Relaxed structures: amorphous SiO2/HfO2 with an oxide layer of 50% Pa and 50% Ti

Each slab has the added oxide between SiO2 below and HfO2 above. Learned potentials melted, quenched and relaxed it. DFT then relaxed only its middle, for up to 12 steps.

A slab (Hf24O114Pa4Si24Ti4), relaxed in r2SCAN:
170
Lattice="10.5 0 0 0 10.5 0 0 0 30" pbc="T T F"
O 6.931 1.698 5.476
O 6.355 4.455 5.706
O 7.755 9.486 5.7
O 8.863 3.273 5.825
O 6.727 7.056 5.975
Si 7.271 3.165 6.12
O 9.401 7.14 6.063
Si 6.895 0.259 6.278
O 0.881 2.665 6.313
O 5.298 10.439 6.28
O 4.234 6.1 6.39
Si 8.002 7.991 6.362
Si 5.842 5.8 6.521
O 1.516 6.285 6.529
O 3.029 1.208 6.898
O 3.01 3.944 6.92
Si 10.006 3.238 6.962
Si 2.876 5.554 7.114
Si 10.464 6.344 7.069
Si 2.219 2.569 7.232
O 10.113 4.796 7.408
Si 4.367 0.51 7.483
O 7.133 3.147 7.733
O 7.339 0.576 7.836
O 8.03 8.326 7.947
O 6.109 5.636 8.108
O 9.803 2.257 8.281
O 5.075 1.674 8.386
O 4.183 9.731 8.445
O 10.271 7.116 8.493
Si 6.678 1.872 8.603
O 2.779 5.827 8.714
O 1.797 2.549 8.812
Si 8.895 7.682 9.151
Si 0.346 2.596 9.53
Si 6.467 5.702 9.688
O 7.817 6.609 9.813
Si 4.531 9.256 9.967
Si 3.444 6.426 10.072
O 3.491 8.024 10.148
O 6.129 9.017 10.096
O 6.96 1.906 10.162
O 0.375 4.082 10.274
O 4.997 6.019 10.345
O 9.152 8.717 10.335
O 6.899 4.393 10.513
O 0.005 1.484 10.65
O 2.348 5.901 11.168
Ti 7.603 9.181 11.207
O 4.239 10.23 11.235
Si 7.129 3.037 11.329
Si 1.459 4.577 11.386
O 2.503 3.332 11.594
O 8.265 0.292 11.789
Si 9.392 1.431 11.837
O 8.665 2.882 11.851
O 2.116 0.507 12.502
O 6.175 2.813 12.597
O 7.258 8.099 12.551
Si 3.57 10.32 12.698
O 0.744 4.646 12.881
O 10.252 1.244 13.223
Pa 2.294 2.392 13.429
O 4.21 1.074 13.573
O 3.498 8.928 13.554
O 9.113 9.381 14.024
O 0.702 7.008 14.138
Ti 5.752 2.377 14.333
Si 10.023 0.121 14.402
O 4.006 3.55 14.441
Si 0.607 5.384 14.374
Hf 7.586 8.257 14.517
O 0.909 9.794 14.75
O 5.761 8.953 14.754
O 6.722 1.004 14.94
O 1.946 4.831 15.139
O 9.782 4.938 15.14
O 7.396 6.423 15.11
Ti 4.07 8.029 15.09
O 4.194 6.198 15.202
Si 0.868 8.21 15.219
O 1.784 1.766 15.255
O 6.556 3.716 15.315
Si 3.556 4.711 15.528
O 9.445 0.987 15.618
O 2.334 8.183 15.93
O 4.513 1.16 16.34
Pa 7.906 4.936 16.37
Hf 6.041 10.242 16.38
O 10.407 7.97 16.484
O 7.634 8.961 16.622
Pa 2.66 0.37 16.675
O 4.417 8.968 16.722
O 3.83 4.169 17.015
Ti 10.025 1.693 17.167
O 8.59 3.15 17.207
O 0.739 3.071 17.337
O 0.732 0.233 17.456
O 8.424 6.307 18.239
O 0.476 5.727 18.263
O 2.998 1.599 18.442
O 6.39 4.352 18.386
Pa 0.926 8.049 18.429
Si 0.739 4.133 18.538
O 2.697 9.558 18.493
O 5.985 9.753 18.463
O 2.832 6.999 18.629
O 5.937 7.144 18.601
Hf 7.628 8.338 18.631
O 9.11 1.205 18.68
O 6.095 1.882 18.693
Hf 4.415 3.121 18.676
O 9.588 8.781 18.948
Hf 4.368 8.405 18.958
Hf 7.857 2.985 19.16
O 2.129 4.034 19.372
O 9.92 3.87 19.501
Hf 6.166 5.702 20.046
O 4.451 4.57 20.094
Hf 9.38 5.798 20.059
Hf 2.535 0.506 20.171
Hf 6.049 0.471 20.2
Hf 2.74 5.746 20.232
O 0.994 9.524 20.248
O 7.733 9.734 20.228
Hf 9.708 0.061 20.269
O 4.329 9.765 20.426
O 7.783 4.529 20.5
O 0.799 6.747 20.55
O 0.79 1.516 20.627
O 4.288 1.835 20.614
O 4.361 7.043 20.641
O 7.798 7.083 20.584
O 7.731 1.741 20.728
O 2.558 0.579 22.291
O 6.061 0.58 22.291
O 9.556 0.574 22.288
O 2.552 5.828 22.289
O 6.059 5.831 22.286
O 9.562 5.823 22.287
O 2.559 3.105 22.48
O 6.058 3.106 22.477
O 9.558 3.1 22.483
O 2.558 8.355 22.48
O 6.058 8.357 22.478
O 9.56 8.351 22.48
Hf 0.808 1.986 22.772
Hf 4.308 1.989 22.772
Hf 7.807 1.987 22.773
Hf 0.808 7.234 22.773
Hf 4.307 7.24 22.769
Hf 7.807 7.238 22.768
Hf 2.558 4.572 23.871
Hf 6.058 4.573 23.868
Hf 9.558 4.571 23.871
Hf 2.558 9.822 23.872
Hf 6.059 9.823 23.871
Hf 9.558 9.82 23.871
O 0.806 0.612 24.243
O 4.308 0.614 24.243
O 7.809 0.613 24.247
O 0.805 5.862 24.248
O 4.306 5.864 24.239
O 7.808 5.865 24.239
O 0.809 3.421 24.298
O 4.309 3.423 24.297
O 7.805 3.424 24.298
O 0.809 8.671 24.299
O 4.309 8.672 24.299
O 7.807 8.672 24.294

A slab (Hf24O114Pa4Si24Ti4), relaxed in r2SCAN:
170
Lattice="10.5 0 0 0 10.5 0 0 0 30" pbc="T T F"
O 0.493 5.216 5.498
O 2.573 7.153 5.686
O 10.473 7.84 5.941
O 10.097 2.412 6.101
Si 1.056 6.641 6.123
O 5.292 7.533 6.205
O 3.752 9.564 6.238
O 7.954 8.522 6.351
Si 0.107 3.94 6.49
Si 3.743 7.962 6.538
O 7.368 5.939 6.566
O 5.491 1.182 6.704
Si 6.806 7.455 6.821
O 10.063 10.273 6.828
Si 9.496 8.738 6.893
O 2.925 1.389 6.977
Si 4.159 0.345 7.13
O 8.011 1.134 7.238
Si 9.605 1.288 7.21
O 1.523 3.655 7.194
O 6.892 3.44 7.358
O 9.396 4.462 7.428
Si 6.64 1.864 7.635
Si 7.82 4.749 7.591
O 1.114 6.364 7.715
Si 2.595 2.684 7.867
O 3.295 7.754 8.102
O 3.906 3.559 8.187
O 6.683 7.696 8.433
O 9.544 8.254 8.454
O 10.08 1.79 8.704
O 5.128 5.672 8.655
O 4.412 10.347 8.666
Si 2.109 6.927 8.847
O 7.615 5.301 9.109
O 6.284 1.548 9.201
O 2.072 2.208 9.304
Si 4.027 4.717 9.307
Si 6.416 6.373 9.317
O 2.691 5.599 9.586
Si 10.221 8.445 9.849
Si 5.169 0.572 9.944
O 1.244 7.874 9.853
O 9.911 10.006 10.026
Si 10.408 1.007 10.134
O 1.366 0.611 10.835
O 4.059 1.437 10.76
Si 2.496 1.768 10.812
O 4.708 4.363 10.772
O 5.95 6.705 10.821
O 9.248 7.805 10.965
O 5.696 10.093 11.149
O 9.555 1.721 11.316
Si 5.217 5.588 11.768
O 2.207 2.688 12.125
Si 9.343 8.523 12.413
O 3.834 6.052 12.459
O 3.528 9.258 12.503
Si 5.131 9.545 12.618
O 8.807 10.051 12.736
Si 9.446 1.093 12.819
O 6.425 5.307 12.824
O 0.4 8.489 12.789
O 5.9 8.243 13.171
O 8.946 5.104 13.284
O 1.193 5.718 13.253
O 8.33 7.62 13.283
O 0.462 0.974 13.469
Si 7.663 6.091 13.546
Si 2.784 5.719 13.648
O 8.473 2.046 13.695
Ti 1.762 2.325 13.88
Si 10.417 5.047 14.037
Pa 1.968 9.279 13.958
O 5.477 10.485 13.971
O 2.908 0.814 14.177
O 0.314 3.507 14.32
O 3.124 4.24 14.27
O 3.003 6.966 14.697
Hf 7.026 8.825 14.807
O 7.149 6.544 15.019
O 10.011 5.86 15.378
O 7.876 0.159 15.471
O 0.667 9.45 15.469
Pa 8.094 2.416 15.748
O 3.373 9.259 15.736
Pa 4.397 0.603 15.878
O 5.842 2.072 15.919
O 2.595 2.325 15.981
O 8.675 8.277 16
Ti 3.154 4.156 16.21
O 9.971 1.572 16.289
O 1.737 5.114 16.401
O 5.767 8.697 16.366
Ti 8.717 6.419 16.511
Hf 3.979 7.336 16.522
Hf 9.568 10.036 16.532
O 4.612 5.345 16.601
O 7.727 4.827 16.769
O 3.054 0.471 17.768
O 7.946 2.471 17.802
O 2.593 7.054 17.926
O 10.074 6.574 17.999
Pa 1.361 1.799 18.062
O 2.735 3.675 18.13
O 7.579 7.051 18.118
O 8.156 10.086 18.104
Hf 6.29 5.338 18.241
O 0.208 10.456 18.221
O 5.542 0.211 18.285
O 0.09 3.594 18.271
O 5.106 7.183 18.301
Hf 1.245 5.405 18.401
O 5.514 3.396 18.454
Hf 6.533 8.808 18.579
Ti 6.47 1.783 18.879
O 7.855 4.99 19.581
Hf 3.799 0.043 19.73
Hf 9.147 3.433 19.745
Hf 3.903 3.611 19.807
Hf 9.034 6.946 19.758
Hf 3.646 7.192 19.797
Hf 9.308 10.3 19.789
O 2.604 1.811 19.866
O 2.591 5.395 19.95
O 2.713 8.929 19.887
O 7.792 1.704 20.104
O 10.379 1.702 20.124
O 5.151 5.304 20.133
O 7.843 8.649 20.092
O 10.371 5.254 20.221
O 10.332 8.607 20.222
O 5.21 8.875 20.179
O 5.118 1.787 20.273
O 4.009 0.004 21.881
O 9.26 0.001 21.876
O 4.009 3.508 21.883
O 9.261 3.503 21.872
O 4.008 7.004 21.883
O 9.258 7.002 21.873
O 1.289 0.001 22.08
O 6.539 0 22.067
O 1.29 3.499 22.077
O 6.539 3.501 22.068
O 1.289 7.002 22.078
O 6.536 6.998 22.075
Hf 0.176 1.75 22.362
Hf 5.424 1.75 22.358
Hf 5.422 5.248 22.366
Hf 0.177 5.251 22.358
Hf 0.175 8.75 22.361
Hf 5.424 8.751 22.36
Hf 2.763 0.001 23.468
Hf 2.762 3.5 23.469
Hf 8.012 3.498 23.457
Hf 2.762 7.001 23.47
Hf 8.013 6.997 23.459
Hf 8.01 10.498 23.459
O 4.059 1.754 23.835
O 9.307 1.753 23.833
O 9.308 5.248 23.83
O 4.059 5.251 23.845
O 9.308 8.747 23.833
O 4.061 8.753 23.839
O 6.866 1.748 23.881
O 1.617 1.751 23.894
O 6.867 5.246 23.887
O 1.616 5.251 23.889
O 1.618 8.751 23.893
O 6.867 8.752 23.882

A slab (Hf24O114Pa4Si24Ti4), relaxed in r2SCAN:
170
Lattice="10.5 0 0 0 10.5 0 0 0 29" pbc="T T F"
O 1.396 0.926 5.043
O 4.021 1.155 5.084
O 2.792 8.955 5.089
O 6.609 2.054 5.238
O 0.823 3.657 5.348
Si 2.76 0.124 5.503
O 9.337 1.757 5.49
O 4.261 6.503 5.54
O 4.731 3.863 5.613
Si 0.438 2.083 5.733
Si 5.057 2.26 5.771
O 1.676 6.366 5.937
Si 2.963 7.455 5.92
O 9.622 5.495 6.149
Si 7.914 2.068 6.243
Si 0.707 5.04 6.287
Si 5.08 5.308 6.338
O 6.716 5.609 6.351
O 8.079 3.522 6.947
Si 8.201 5.135 6.92
O 2.84 0.066 7.122
O 0.173 9.358 7.145
O 0.707 1.94 7.315
O 7.493 1.018 7.434
O 5.08 1.998 7.384
O 3.342 8.028 7.397
O 5.368 9.921 7.697
O 1.086 4.467 7.799
O 4.499 5.243 7.867
Si 3.788 9.513 7.89
Si 6.01 0.874 8.113
O 8.447 5.785 8.377
Si 0.792 3.009 8.518
Si 0.058 8.942 8.61
O 1.172 7.79 9.113
O 9.214 8.17 9.173
Si 4.311 5.266 9.417
O 9.975 3.224 9.464
O 3.447 9.222 9.513
O 1.859 2.514 9.597
O 6.251 1.1 9.682
Si 8.834 6.712 9.685
O 3.238 6.371 9.833
O 0.334 10.161 9.754
O 5.786 5.618 9.875
Si 2.528 7.787 9.889
O 3.949 3.89 10.153
O 3.82 1.321 10.61
Si 2.989 2.738 10.687
O 9.906 6.027 10.773
O 7.641 6.968 10.765
Si 5.4 1.126 11.027
Si 9.613 2.989 11.011
O 8.025 3.253 11.117
Si 6.31 6.25 11.23
Si 0.328 0.088 11.276
O 10.124 1.545 11.501
O 2.497 8.226 11.459
Ti 3.369 9.816 11.533
O 5.225 10.195 11.715
O 5.262 7.368 11.759
O 1.87 0.279 11.899
O 5.737 2.373 11.97
O 2.504 3.005 12.21
Si 6.9 3.462 12.247
O 10.255 3.958 12.217
O 6.34 4.979 12.279
O 10.107 9.554 12.281
Si 9.925 5.617 12.359
O 8.637 5.945 13.274
O 0.722 6.1 13.254
Si 4.987 7.735 13.303
O 3.939 9.016 13.491
O 7.479 3.031 13.686
O 4.222 6.456 13.931
Pa 1.366 2.715 14.006
O 6.424 7.949 13.998
O 8.258 0.026 14.098
Ti 9.916 9.865 14.051
O 0.342 1.025 14.219
O 9.472 8.086 14.556
O 1.25 8.891 14.618
Ti 0.671 6.979 14.863
Ti 2.844 9.61 14.924
O 2.906 0.971 14.975
Si 7.213 3.361 15.23
Pa 7.848 6.927 15.189
O 3.022 3.564 15.272
O 0.222 3.512 15.532
O 5.609 3.491 15.529
O 7.94 4.732 15.612
O 2.187 6.471 15.745
O 5.754 0.699 15.849
Pa 4.082 5.507 15.77
Hf 7.731 0.303 15.942
O 9.969 6.181 16.003
Hf 4.321 1.971 16.06
O 5.874 6.348 16.093
O 8.028 2.341 16.186
O 3.23 8.993 16.528
O 9.603 10.057 16.468
O 7.157 8.877 16.661
Pa 9.575 4.202 17.229
O 3.906 2.618 17.889
O 3.879 5.353 18.016
O 8.242 5.704 17.951
O 4.495 0.172 18.222
O 7.774 0.453 18.189
O 0.922 5.188 18.203
O 0.945 2.567 18.262
Hf 6.251 9.469 18.37
Hf 9.528 9.601 18.367
O 1.072 10.152 18.409
Hf 2.961 9.311 18.498
Hf 2.462 3.864 18.645
O 4.835 8.114 18.78
O 8.881 3.049 18.898
O 10.119 7.777 18.936
O 7.74 8.497 19.315
O 2.508 7.687 19.556
Hf 1.091 1.237 19.724
O 6.077 2.725 19.75
Hf 4.315 6.43 19.67
Hf 0.856 6.49 19.723
Hf 8.021 6.557 19.683
Hf 4.498 1.565 19.751
Hf 7.754 1.725 19.784
O 9.674 0.395 20.1
O 2.789 0.069 20.216
O 6.134 0.151 20.232
O 2.699 2.588 20.162
O 6.18 5.783 20.153
O 2.637 5.247 20.252
O 9.652 5.504 20.325
O 0.917 1.358 21.882
O 4.427 1.358 21.884
O 7.917 1.359 21.884
O 0.921 6.609 21.881
O 4.425 6.607 21.883
O 7.919 6.609 21.883
O 0.921 4.078 22.071
O 4.423 4.077 22.073
O 7.926 4.079 22.075
O 0.917 9.329 22.085
O 4.421 9.329 22.082
O 7.915 9.328 22.083
Hf 2.673 5.192 22.36
Hf 6.174 5.195 22.36
Hf 9.673 5.193 22.361
Hf 2.669 10.44 22.366
Hf 6.169 10.445 22.371
Hf 9.666 10.441 22.368
Hf 0.919 2.606 23.465
Hf 4.421 2.606 23.466
Hf 7.921 2.607 23.468
Hf 0.918 7.852 23.471
Hf 4.42 7.853 23.471
Hf 7.916 7.853 23.472
O 2.669 1.306 23.838
O 6.17 1.31 23.847
O 9.667 1.307 23.841
O 2.669 6.553 23.837
O 6.17 6.555 23.841
O 9.67 6.555 23.839
O 2.67 3.748 23.884
O 6.172 3.753 23.886
O 9.674 3.751 23.89
O 2.669 8.996 23.894
O 6.166 9 23.9
O 9.665 8.997 23.895

A slab (Hf24O114Pa4Si24Ti4), relaxed in r2SCAN:
170
Lattice="10.5 0 0 0 10.5 0 0 0 29" pbc="T T F"
O 1.267 0.123 5.06
O 2.345 2.781 5.232
O 0.49 7.967 5.165
O 6.557 0.323 5.254
O 9.202 10.196 5.301
O 3.813 0.568 5.372
O 9.549 5.747 5.553
Si 0.176 9.542 5.632
Si 2.338 1.19 5.69
O 1.743 5.409 5.717
O 5.148 8.707 5.661
O 7.135 4.186 5.878
O 4.388 4.452 5.945
Si 5.132 10.328 5.917
Si 0.481 6.482 5.95
O 7.004 6.656 5.974
Si 2.765 4.144 6.087
Si 7.849 10.387 6.185
Si 8.097 5.47 6.254
Si 6.256 7.944 6.592
Si 5.749 4.013 6.769
O 7.51 8.94 6.856
O 0.181 9.492 7.246
O 1.971 1.234 7.273
O 5.652 2.505 7.323
O 7.8 0.941 7.447
O 5.297 0.058 7.543
O 0.517 6.892 7.524
O 2.685 3.723 7.658
O 8.501 5.274 7.829
O 5.387 7.601 7.923
Si 6.307 1.23 8.094
O 5.978 4.854 8.159
Si 0.326 8.301 8.315
Si 2.272 2.344 8.403
O 9.337 7.913 8.741
Si 7.345 5.293 8.977
O 3.533 1.83 9.342
O 1.107 2.681 9.518
Si 4.841 7.857 9.452
O 3.422 8.654 9.595
O 1.054 8.783 9.596
O 6.34 0.942 9.695
O 7.479 6.681 9.882
O 7.534 4.067 9.984
Si 8.528 7.952 10.082
O 7.958 9.458 10.065
O 4.587 6.391 10.153
O 2.493 4.69 10.323
O 5.665 8.821 10.437
Si 6.619 10.109 10.636
Si 2.209 8.485 10.657
Si 4.019 1.966 10.9
Si 1.609 3.445 10.875
O 5.247 3.029 11.007
Si 3.367 5.825 11.055
Si 6.812 3.418 11.261
O 2.333 7.03 11.318
O 9.568 7.975 11.362
O 9.775 0.202 11.554
O 7.836 2.2 11.609
O 4.435 0.605 11.652
O 2.671 2.508 11.691
O 0.463 3.921 11.919
O 1.52 9.305 11.896
Si 10.373 9.261 12.001
O 6.806 10.326 12.277
O 6.816 4.459 12.493
O 3.813 5.263 12.493
Pa 8.778 1.177 13.14
Ti 5.115 10.372 13.272
Si 10.468 4.353 13.409
O 4.44 8.743 13.4
O 9.954 9.303 13.571
O 0.453 1.62 13.691
O 9.052 3.622 13.726
O 10.466 5.951 13.684
Si 3.953 4.867 14.029
O 3.262 0.443 14.096
O 6.912 2.172 14.133
Ti 7.19 3.876 14.2
O 3.618 3.323 14.372
O 5.497 5.086 14.517
O 1.031 4.018 14.647
Pa 2.022 1.994 14.878
O 3.154 5.891 15.026
O 1.588 8.338 15.054
Hf 3.393 9.126 15.089
O 5.578 10.282 15.144
O 8.862 0.347 15.183
Ti 10.267 9.448 15.375
Pa 0.984 6.234 15.565
O 9.853 7.692 15.782
O 7.287 7.352 15.868
O 0.926 0.34 16.045
O 7.225 4.36 16.1
Pa 5.814 6.218 16.364
O 9.574 2.756 16.471
O 4.432 8.037 16.527
O 3.494 0.004 16.685
O 9.841 5.592 16.862
Hf 5.474 10.301 17.126
Hf 8.909 1.019 17.161
O 9.415 9.527 17.222
O 6.884 1.248 17.396
O 2.424 2.329 17.42
Hf 8.716 4.146 17.532
Hf 8.694 7.672 17.474
O 1.853 6.111 17.712
Hf 1.817 0.21 17.919
O 1.823 8.801 17.915
O 6.918 8.955 17.983
O 7.356 5.878 18.093
O 4.72 6.086 18.308
Hf 3.244 7.578 18.432
O 0.011 0.952 18.526
O 4.816 1.152 18.765
O 8.553 2.348 18.836
Hf 3.369 2.571 19.105
O 9.803 7.195 19.081
O 4.593 8.984 19.149
O 10.107 4.264 19.185
O 5.054 3.676 19.293
Hf 6.559 2.084 19.407
Hf 0.717 5.954 19.439
Hf 6.122 5.473 19.669
O 2.171 1.023 19.838
Hf 0.161 2.451 19.778
Ti 6.278 9.054 19.762
O 7.128 0.27 20.133
O 1.933 3.759 20.053
O 2.281 7.143 20.117
O 7.333 3.969 20.15
O 6.934 7.388 20.159
O 0.768 2.157 21.745
O 0.759 5.661 21.749
O 6.011 5.656 21.736
O 6.014 9.152 21.744
O 6.014 2.163 21.751
O 0.761 9.151 21.751
O 3.292 2.155 21.944
O 8.541 2.159 21.939
O 3.285 5.656 21.938
O 8.539 5.659 21.948
O 3.289 9.155 21.939
O 8.54 9.16 21.952
Hf 2.177 0.405 22.23
Hf 7.428 0.409 22.235
Hf 2.175 3.906 22.228
Hf 7.425 3.909 22.229
Hf 2.171 7.406 22.233
Hf 7.427 7.408 22.229
Hf 4.76 2.156 23.334
Hf 10.011 2.159 23.328
Hf 4.762 5.655 23.321
Hf 10.01 5.658 23.336
Hf 4.76 9.153 23.326
Hf 10.012 9.157 23.338
O 0.805 0.408 23.701
O 6.053 0.405 23.702
O 0.804 3.909 23.701
O 6.054 3.913 23.701
O 0.804 7.408 23.711
O 6.053 7.402 23.697
O 3.614 0.404 23.757
O 8.865 0.414 23.763
O 3.614 3.907 23.755
O 8.863 3.906 23.758
O 3.613 7.406 23.753
O 8.862 7.409 23.763

A slab (Hf24O114Pa4Si24Ti4), relaxed in r2SCAN:
170
Lattice="10.5 0 0 0 10.5 0 0 0 30" pbc="T T F"
O 7.506 3.908 5.384
O 5.923 6.235 5.574
O 10.264 2.8 5.661
Si 6.281 4.722 6.145
Si 8.931 3.667 6.17
O 4.933 3.802 6.217
O 3.517 6.931 6.203
O 5.306 8.948 6.216
O 1.143 0.468 6.292
O 2.437 2.69 6.298
Si 5.055 7.336 6.439
O 4.754 1.205 6.509
O 9.44 5.187 6.48
Si 0.943 2.064 6.577
O 1.452 8.335 6.698
Si 3.985 2.627 6.846
O 1.377 5.684 7.022
Si 2.263 7.018 7.206
Si 4.836 10.209 7.174
Si 1.723 9.815 7.276
O 8.547 2.899 7.553
O 6.855 5.044 7.634
O 3.308 9.922 7.602
Si 10.419 5.594 7.701
O 5.298 7.05 8.027
O 0.447 2.175 8.146
O 3.798 2.827 8.451
O 10.167 6.987 8.478
O 5.816 10.239 8.48
Si 6.586 6.3 8.619
Si 9.658 3 8.731
O 7.691 7.498 8.684
O 1.031 9.946 8.698
O 2.628 7.058 8.786
O 10.247 4.505 8.884
Si 9.065 7.53 9.54
Si 3.63 2.384 10.012
Si 5.737 0.093 10.054
O 8.972 2.691 10.148
O 6.339 5.689 10.061
O 9.591 8.959 10.07
O 4.395 0.976 10.225
Si 0.672 9.351 10.171
Si 2.659 7.038 10.38
O 2.148 2.044 10.612
O 1.457 8.045 10.731
O 6.913 0.957 10.758
O 8.754 6.583 10.823
O 4.095 7.444 10.95
O 5.803 9.237 10.904
O 4.137 3.597 10.964
O 2.434 5.594 11.053
Si 7.327 5.966 11.312
O 0.99 10.387 11.351
Si 8.742 3.36 11.622
Si 5.282 8.043 11.841
Si 1.78 1.148 11.933
O 7.626 4.505 11.884
O 10.149 4.017 12.033
Si 3.316 4.583 11.972
O 6.511 7.029 12.21
Si 7.014 1.161 12.374
O 8.248 2.179 12.604
O 2.186 3.822 12.832
O 3.101 0.867 12.872
O 0.687 1.809 12.934
O 5.6 1.785 12.917
Si 0.666 3.415 13.117
O 4.314 5.154 13.115
O 4.709 8.551 13.246
O 7.357 10.329 13.227
Si 4.318 1.37 13.833
O 0.162 3.929 14.557
O 9.837 9.807 14.766
O 4.908 0.308 14.918
O 3.9 2.593 14.868
Ti 8.073 10.094 14.895
Ti 4.461 4.884 14.954
O 2.479 8.947 15.148
O 6.077 3.903 15.278
Pa 4.612 8.644 15.328
O 2.56 4.955 15.425
O 4.896 6.493 15.534
Ti 1.008 9.928 15.583
Ti 0.791 5.159 15.731
O 7.354 8.601 15.697
O 1.533 1.22 15.818
O 7.589 1.01 15.97
O 10.23 6.643 16.022
Pa 5.987 2.311 16.527
Pa 2.562 2.617 16.83
Pa 8.501 7.202 17.139
O 4.269 3.97 17.187
O 0.814 4.152 17.217
O 7.777 5.353 17.249
O 0.617 9.563 17.215
O 4.625 9.052 17.287
O 4.266 1.356 17.413
O 6.524 2.926 18.541
O 7.006 7.919 18.572
O 9.452 8.531 18.847
O 2.266 0.79 18.856
O 9.555 5.957 18.944
Hf 4.06 10.04 18.938
O 2.424 3.362 18.972
O 9.509 3.398 19.035
O 2.472 5.906 19.027
O 2.457 8.773 19.046
O 6.098 0.272 19.068
O 9.42 0.553 19.123
Hf 7.805 4.532 19.206
Hf 4.132 4.685 19.209
O 5.936 5.536 19.169
Hf 0.696 9.827 19.237
Hf 0.698 4.575 19.327
Hf 7.821 9.766 19.453
O 4.55 8.411 20.234
Hf 6.058 1.885 20.441
Hf 6.093 7.139 20.441
Hf 2.474 1.966 20.538
Hf 9.482 2.014 20.541
O 4.399 3.137 20.47
Hf 2.578 7.332 20.464
Hf 9.534 7.237 20.56
O 0.711 8.387 20.727
O 7.675 3.113 20.766
O 0.758 3.15 20.798
O 4.163 0.634 20.856
O 7.843 5.831 20.898
O 7.774 8.419 20.927
O 0.79 0.624 20.962
O 7.743 0.615 21.02
O 0.722 5.872 20.953
O 4.205 5.946 20.958
O 2.507 1.766 22.631
O 6.008 1.77 22.631
O 9.508 1.765 22.633
O 2.506 7.013 22.615
O 6.004 7.017 22.615
O 9.51 7.014 22.619
O 2.507 4.484 22.816
O 6.009 4.489 22.818
O 9.511 4.484 22.814
O 2.506 9.739 22.823
O 6.009 9.742 22.826
O 9.507 9.738 22.822
Hf 0.757 0.353 23.114
Hf 4.257 0.352 23.113
Hf 7.759 0.354 23.116
Hf 0.759 5.601 23.097
Hf 4.257 5.6 23.097
Hf 7.761 5.6 23.095
Hf 2.508 3.016 24.214
Hf 6.009 3.018 24.213
Hf 9.51 3.018 24.213
Hf 2.506 8.259 24.204
Hf 6.007 8.26 24.204
Hf 9.507 8.262 24.206
O 0.761 1.719 24.59
O 4.259 1.718 24.589
O 7.759 1.721 24.59
O 0.758 4.163 24.632
O 4.257 4.161 24.63
O 7.761 4.163 24.628
O 0.76 6.964 24.574
O 4.256 6.963 24.572
O 7.756 6.966 24.568
O 0.755 9.406 24.636
O 4.255 9.404 24.634
O 7.758 9.406 24.637
